Relaxed surfaces of AgCu2PS4 (Pmn21)

Miller indices refer to the conventional cell with roughly a = 7.7 Å, b = 6.3 Å, c = 6.2 Å. A slab's termination, or an adsorbate's site, needn't be the most stable one. Unless it was free, the lattice is the bulk crystal's, which may come from another functional.

A (010) slab (4 Ag, 8 Cu, 4 P and 16 S atoms), relaxed in r2SCAN:
32
Lattice="6.1762 0 0 0 7.6336 0 0 0 24.8995" pbc="T T F"
S 5.348 2.136 7.162
S 5.348 5.497 7.162
S 2 3.817 7.663
Cu 3.25 2.02 7.906
Cu 3.25 5.613 7.906
P 6.094 3.817 8.068
Ag 6.137 0 8.332
S 2.485 0 8.531
Ag 3.084 3.817 10.099
S 5.652 3.817 10.13
P 3.069 0 10.531
S 5.132 0 10.71
Cu 0.023 1.932 11.296
Cu 0.023 5.701 11.296
S 2.304 1.702 11.438
S 2.304 5.931 11.438
S 5.392 2.114 13.461
S 5.392 5.519 13.461
Cu 3.111 1.885 13.603
Cu 3.111 5.749 13.603
S 2.044 3.817 14.19
P 6.157 3.817 14.368
S 2.564 0 14.77
Ag 6.172 0 14.801
S 5.573 3.817 16.369
Ag 3.048 3.817 16.567
P 3.006 0 16.831
Cu 0.162 1.796 16.993
Cu 0.162 5.837 16.993
S 5.088 0 17.237
S 2.26 1.681 17.737
S 2.26 5.953 17.737

A (120) slab (8 Ag, 16 Cu, 8 P and 32 S atoms), relaxed in r2SCAN:
64
Lattice="6.1762 0 0 0 16.5034 0 0 0 26.84" pbc="T T F"
S 5.211 4.054 7.145
S 2.636 6.778 7.503
Cu 3.106 4.597 7.822
Ag 0.325 6.035 7.839
S 1.934 2.774 8.222
S 5.284 1.002 8.493
P 6.026 2.898 8.633
Cu 3.18 1.26 9.2
P 3.089 7.483 9.38
S 5.193 7.558 9.437
S 2.356 9.393 9.6
S 5.363 13.682 10.07
Cu 0.224 9.26 10.18
Ag 6.133 16.083 10.414
Ag 3.061 3.757 10.49
S 5.638 3.779 10.512
S 2.464 16.167 10.609
Cu 0.049 6.015 10.786
Cu 3.288 14.091 10.761
S 2.343 6.215 10.876
S 2.013 12.387 11.331
S 5.307 10.652 11.488
Cu 3.032 10.352 11.574
P 6.129 12.573 11.606
Cu 0.007 2.538 12.341
P 3.062 0.466 12.438
S 5.123 0.532 12.573
S 2.293 2.384 12.569
S 5.399 6.628 12.873
Cu 3.123 6.877 12.926
Ag 0.004 9.09 13.334
S 2.539 9.047 13.362
Ag 3.092 13.324 13.506
S 5.627 13.367 13.478
Cu 0.035 15.537 13.914
S 2.311 15.786 13.967
S 5.381 3.527 14.271
S 2.035 5.379 14.267
P 6.15 5.445 14.402
Cu 3.095 3.373 14.499
P 3.041 9.841 15.234
Cu 6.12 12.063 15.266
S 2.218 11.763 15.353
S 5.101 10.027 15.509
S 5.431 16.2 15.964
Cu 0.2 8.323 16.079
Cu 3.137 16.4 16.054
S 5.552 6.247 16.231
S 2.55 2.132 16.328
Ag 6.149 2.154 16.35
Ag 3.045 6.331 16.426
Cu 3.312 13.155 16.66
S 2.274 8.733 16.77
S 5.444 13.021 17.24
S 2.105 14.857 17.403
P 0.001 14.931 17.46
Cu 0.092 4.651 17.64
P 2.938 3.013 18.207
S 2.196 4.909 18.347
S 5.022 3.137 18.618
Cu 0.018 1.314 19.018
Ag 3.413 16.379 19.001
S 5.724 15.636 19.337
S 2.123 1.857 19.695

A (110) slab (6 Ag, 12 Cu, 6 P and 24 S atoms), relaxed in r2SCAN:
48
Lattice="6.1762 0 0 0 9.8768 0 0 0 27.9501" pbc="T T F"
S 2.625 9.442 7.191
S 5.231 6.752 7.664
Ag 0.302 8.877 7.674
Cu 3.153 7.482 8.145
S 2.34 2.664 8.435
P 3.065 0.776 8.797
S 5.166 0.84 8.831
Cu 0.219 2.661 9.04
S 1.951 5.955 9.174
P 6.064 6.179 9.448
S 5.265 4.324 9.92
Cu 2.989 4.136 10.076
S 2.326 0.019 10.603
Cu 0.045 9.725 10.594
Ag 3.084 7.422 10.991
S 5.62 7.512 10.994
Ag 0.013 3.345 12.106
S 2.517 3.412 12.172
Cu 3.11 1.207 12.408
S 5.375 0.95 12.452
Cu 0 6.756 13.078
S 2.28 6.62 13.304
P 3.057 4.732 13.69
S 5.12 4.883 13.847
S 2.032 0.121 14.103
P 6.146 0.272 14.26
S 5.369 8.261 14.646
Cu 3.088 8.125 14.872
Cu 0.022 3.797 15.543
S 2.287 4.054 15.498
S 5.605 1.592 15.778
Ag 3.102 1.659 15.844
S 2.532 7.368 16.956
Ag 6.172 7.459 16.959
S 5.414 4.985 17.347
Cu 3.134 5.156 17.356
Cu 6.077 0.868 17.874
S 2.177 0.68 18.03
P 2.976 8.702 18.502
S 5.039 8.925 18.776
Cu 3.307 2.343 18.91
S 2.078 4.164 19.119
P 6.153 4.228 19.153
S 5.428 2.34 19.515
Cu 0.065 7.398 19.805
Ag 3.39 6.003 20.276
S 2.143 8.129 20.286
S 5.713 5.438 20.759

A (230) slab (12 Ag, 24 Cu, 12 P and 48 S atoms), relaxed in r2SCAN with the first 48 atoms held:
96
Lattice="6.1762 0 0 0 26.1067 0 0 0 27.0779" pbc="T T F"
Cu 3.111 10.411 10.875
P 3.063 16.964 10.902
S 2.292 18.893 10.922
S 5.381 23.218 10.875
Cu 3.111 23.483 10.865
Ag 0.028 25.659 10.889
S 2.538 25.702 10.968
S 5.129 17.067 11.09
S 2.041 22.093 12.323
S 5.626 13.458 12.445
Cu 0.022 2.643 12.537
Ag 3.116 13.501 12.524
Cu 0.022 15.677 12.548
S 2.292 15.942 12.538
S 5.381 20.267 12.49
P 6.151 22.196 12.511
P 3.063 0.563 12.734
S 5.381 6.817 12.708
Cu 3.111 7.081 12.698
Ag 0.028 9.258 12.722
Cu 3.111 20.116 12.708
S 2.292 2.492 12.755
S 2.538 9.301 12.8
S 5.129 0.666 12.923
S 2.041 5.691 14.155
S 5.381 3.866 14.323
P 6.151 5.794 14.343
S 5.626 23.163 14.278
Cu 0.022 12.348 14.37
Ag 3.116 23.206 14.356
Cu 0.022 25.382 14.38
S 2.292 25.647 14.37
Cu 3.111 3.715 14.541
S 5.381 16.522 14.54
Cu 3.111 16.787 14.53
P 3.063 10.268 14.567
S 2.292 12.197 14.587
Ag 0.028 18.963 14.554
S 2.538 19.006 14.633
S 5.129 10.371 14.755
S 2.041 15.397 15.988
S 5.626 6.761 16.11
Ag 3.116 6.805 16.189
Cu 0.022 8.981 16.213
S 2.292 9.246 16.203
S 5.381 13.571 16.156
P 6.151 15.5 16.176
Cu 0.022 22.053 16.202
S 5.234 3.639 7.185
S 2.647 6.379 7.27
Ag 0.338 5.685 7.655
Cu 3.142 4.258 7.798
S 1.958 2.505 8.381
S 5.331 0.746 8.825
P 6.052 2.654 8.79
S 5.321 13.426 9.02
P 3.099 7.26 9.071
S 5.202 7.293 9.138
S 2.39 9.186 9.057
S 2.635 16.088 9.1
Cu 3.223 1.096 9.46
Ag 0.278 15.563 9.546
Cu 0.26 9.06 9.591
Cu 3.243 14 9.643
S 2.025 12.347 10.414
Ag 3.068 3.689 10.557
S 5.647 3.703 10.579
Cu 0.053 5.963 10.692
S 2.349 6.176 10.708
S 5.342 10.582 10.726
P 6.133 12.5 10.658
Cu 0.194 18.814 11.277
Cu 3.282 13.65 15.801
S 5.437 0.181 16.37
Cu 3.141 0.394 16.385
P 3.045 19.964 16.42
S 2.254 21.882 16.352
S 2.559 2.654 16.499
Ag 6.156 2.669 16.521
S 5.113 20.116 16.664
Cu 0.155 18.464 17.435
Ag 3.366 16.9 17.532
Cu 3.348 23.403 17.486
Cu 0.135 5.261 17.618
S 2.114 25.171 17.94
S 5.723 16.376 17.978
S 5.478 23.278 18.021
P 0.011 25.204 18.007
S 2.233 19.037 18.058
P 2.964 3.703 18.288
S 2.243 5.611 18.253
S 5.046 3.853 18.697
Cu 0.054 2.099 19.28
Ag 3.426 0.673 19.423
S 5.735 26.084 19.808
S 2.146 2.718 19.893
